Relaxed crystal structures

Ba2PrInSe5 (Cmc21), relaxed in r2SCAN+rVV10:
{"group": "Cmc2_1", "cell": {"a": 4.341, "b": 19.042, "c": 13.333}, "sites": [["Ba", "4a", 0, 0.1152, 0], ["Ba", "4a", 0, 0.1295, 0.3667], ["Pr", "4a", 0, 0.2112, 0.6645], ["In", "4a", 0, 0.4493, 0.2456], ["Se", "4a", 0, 0.0461, 0.6339], ["Se", "4a", 0, 0.2906, 0.0166], ["Se", "4a", 0, 0.3162, 0.3185], ["Se", "4a", 0, 0.3611, 0.6811], ["Se", "4a", 0, 0.4946, 0.9176]]}

Ba2PrAlSe5 (Cmc21), relaxed in r2SCAN+rVV10:
{"group": "Cmc2_1", "cell": {"a": 4.259, "b": 18.834, "c": 13.492}, "sites": [["Ba", "4a", 0, 0.1178, 0], ["Ba", "4a", 0, 0.1256, 0.3517], ["Pr", "4a", 0, 0.2011, 0.6551], ["Al", "4a", 0, 0.4449, 0.267], ["Se", "4a", 0, 0.0346, 0.672], ["Se", "4a", 0, 0.2977, 0.008], ["Se", "4a", 0, 0.3202, 0.3132], ["Se", "4a", 0, 0.3519, 0.6748], ["Se", "4a", 0, 0.4962, 0.9191]]}

Sr2PrInTe5 (Cmc21), relaxed in r2SCAN+rVV10:
{"group": "Cmc2_1", "cell": {"a": 4.494, "b": 20.081, "c": 13.893}, "sites": [["Sr", "4a", 0, 0.1167, 0], ["Sr", "4a", 0, 0.127, 0.3608], ["Pr", "4a", 0, 0.2092, 0.6608], ["In", "4a", 0, 0.4445, 0.2414], ["Te", "4a", 0, 0.0452, 0.6211], ["Te", "4a", 0, 0.291, 0.0036], ["Te", "4a", 0, 0.313, 0.3253], ["Te", "4a", 0, 0.3631, 0.6778], ["Te", "4a", 0, 0.4952, 0.9171]]}

Ra2PrInTe5 (Cmc21), relaxed in r2SCAN+rVV10:
{"group": "Cmc2_1", "cell": {"a": 4.664, "b": 20.712, "c": 14.475}, "sites": [["Ra", "4a", 0, 0.1189, 0], ["Ra", "4a", 0, 0.1285, 0.3652], ["Pr", "4a", 0, 0.2081, 0.6653], ["In", "4a", 0, 0.4435, 0.252], ["Te", "4a", 0, 0.0457, 0.6391], ["Te", "4a", 0, 0.294, 0.0192], ["Te", "4a", 0, 0.3121, 0.3206], ["Te", "4a", 0, 0.3569, 0.6809], ["Te", "4a", 0, 0.4964, 0.921]]}

Sr2PrInSe5 (Cmc21), relaxed in r2SCAN+rVV10:
{"group": "Cmc2_1", "cell": {"a": 4.234, "b": 18.56, "c": 12.958}, "sites": [["Sr", "4a", 0, 0.1133, 0], ["Sr", "4a", 0, 0.129, 0.3665], ["Pr", "4a", 0, 0.2127, 0.6635], ["In", "4a", 0, 0.4533, 0.2392], ["Se", "4a", 0, 0.0467, 0.6223], ["Se", "4a", 0, 0.2882, 0.0075], ["Se", "4a", 0, 0.3177, 0.3221], ["Se", "4a", 0, 0.367, 0.6806], ["Se", "4a", 0, 0.4933, 0.9179]]}

Ba2PrGaSe5 (Cmc21), relaxed in r2SCAN+rVV10:
{"group": "Cmc2_1", "cell": {"a": 4.258, "b": 18.898, "c": 13.442}, "sites": [["Ba", "4a", 0, 0.1192, 0], ["Ba", "4a", 0, 0.1249, 0.352], ["Pr", "4a", 0, 0.2004, 0.6565], ["Ga", "4a", 0, 0.4449, 0.2676], ["Se", "4a", 0, 0.0343, 0.6687], ["Se", "4a", 0, 0.2987, 0.0087], ["Se", "4a", 0, 0.319, 0.3155], ["Se", "4a", 0, 0.351, 0.6751], ["Se", "4a", 0, 0.4964, 0.9218]]}

Ba2PrInTe5 (Cmc21), relaxed in r2SCAN+rVV10:
{"group": "Cmc2_1", "cell": {"a": 4.603, "b": 20.434, "c": 14.209}, "sites": [["Ba", "4a", 0, 0.1177, 0], ["Ba", "4a", 0, 0.1278, 0.3645], ["Pr", "4a", 0, 0.2092, 0.6645], ["In", "4a", 0, 0.4439, 0.248], ["Te", "4a", 0, 0.0458, 0.632], ["Te", "4a", 0, 0.2922, 0.0139], ["Te", "4a", 0, 0.3121, 0.3232], ["Te", "4a", 0, 0.3601, 0.6803], ["Te", "4a", 0, 0.4959, 0.9203]]}

Ra2PrInSe5 (Cmc21), relaxed in r2SCAN+rVV10:
{"group": "Cmc2_1", "cell": {"a": 4.396, "b": 19.356, "c": 13.62}, "sites": [["Ra", "4a", 0, 0.1165, 0], ["Ra", "4a", 0, 0.1302, 0.3662], ["Pr", "4a", 0, 0.2096, 0.6644], ["In", "4a", 0, 0.4473, 0.2482], ["Se", "4a", 0, 0.0459, 0.6399], ["Se", "4a", 0, 0.2924, 0.0214], ["Se", "4a", 0, 0.316, 0.3155], ["Se", "4a", 0, 0.3568, 0.6809], ["Se", "4a", 0, 0.4955, 0.9156]]}
